Relaxed surfaces of CuIr (R-3m)

Miller indices refer to the conventional cell with roughly a = 2.7 Å, c = 12.7 Å. A slab's termination, or an adsorbate's site, needn't be the most stable one. Unless it was free, the lattice is the bulk crystal's, which may come from another functional.

A (01-12) slab (4 Cu and 4 Ir atoms, net moment 0.6 μB), relaxed in r2SCAN:
8
Lattice="2.674 0 0 0 4.5079 0 0 0 20.8471" pbc="T T F"
Cu 1.337 3.592 7.136
Ir 0 1.345 7.211
Cu 0 2.932 9.328
Ir 1.337 0.684 9.35
Cu 1.337 2.119 11.519
Ir 0 4.367 11.497
Ir 1.337 3.706 13.636
Cu 0 1.458 13.711

A (01-12) slab with H2O added as an adsorbate (16 Cu, 2 H, 16 Ir and 1 O atoms, net moment 2.2 μB), relaxed in r2SCAN with the first 16 atoms held:
35
Lattice="5.348 4.5079 0 -5.348 4.5079 0 0 0 20.8471" pbc="T T F"
Cu -4.011 3.593 5.886
Cu -1.337 3.593 5.886
Cu 1.337 3.593 5.886
Cu 4.011 3.593 5.886
Ir 0 1.345 5.961
Ir -2.674 5.853 5.961
Ir 0 5.853 5.961
Ir 2.674 5.853 5.961
Cu -2.674 2.932 8.078
Cu 0 2.932 8.078
Cu 2.674 2.932 8.078
Ir -4.011 5.192 8.1
Ir -1.337 5.192 8.1
Ir 1.337 5.192 8.1
Ir 4.011 5.192 8.1
Cu 0 7.439 8.078
Ir 2.652 4.363 10.242
Ir 0.016 8.875 10.238
Cu -1.338 2.116 10.283
Cu 1.338 2.115 10.261
Ir -2.664 4.353 10.272
Ir -0.012 4.355 10.275
Cu -1.338 6.629 10.268
Cu 1.331 6.625 10.258
Cu 0.013 1.469 12.436
Ir -4.049 3.708 12.381
Ir -1.337 3.729 12.441
Ir 1.37 3.709 12.383
Ir 4.011 3.725 12.385
Cu 2.656 5.975 12.425
Cu -2.683 5.979 12.45
Cu 0.006 5.98 12.457
O -1.414 3.554 14.74
H -1.7 2.641 14.874
H -2.197 4.095 14.919

A (01-12) slab with NH3 added as an adsorbate (16 Cu, 3 H, 16 Ir and 1 N atoms, net moment 2 μB), relaxed in r2SCAN with the first 16 atoms held:
36
Lattice="5.348 4.5079 0 -5.348 4.5079 0 0 0 20.8471" pbc="T T F"
Cu -4.011 3.593 5.886
Cu -1.337 3.593 5.886
Cu 1.337 3.593 5.886
Cu 4.011 3.593 5.886
Ir 0 1.345 5.961
Ir -2.674 5.853 5.961
Ir 0 5.853 5.961
Ir 2.674 5.853 5.961
Cu -2.674 2.932 8.078
Cu 0 2.932 8.078
Cu 2.674 2.932 8.078
Ir -4.011 5.192 8.1
Ir -1.337 5.192 8.1
Ir 1.337 5.192 8.1
Ir 4.011 5.192 8.1
Cu 0 7.439 8.078
Ir -2.649 4.366 10.243
Ir -0.025 8.874 10.243
Cu -1.337 2.117 10.257
Cu 1.337 2.119 10.289
Ir 0.009 4.356 10.275
Ir 2.665 4.356 10.275
Cu -1.337 6.625 10.257
Cu 1.337 6.631 10.265
Cu -0.02 1.459 12.436
Ir -4.011 3.72 12.386
Ir -1.378 3.695 12.381
Ir 4.052 3.695 12.381
Cu -2.654 5.966 12.436
Cu -0.008 5.972 12.443
Cu 2.682 5.972 12.443
Ir 1.337 3.713 12.469
N 1.337 3.614 14.634
H 1.337 2.656 14.968
H 0.51 4.086 14.981
H 2.164 4.086 14.981
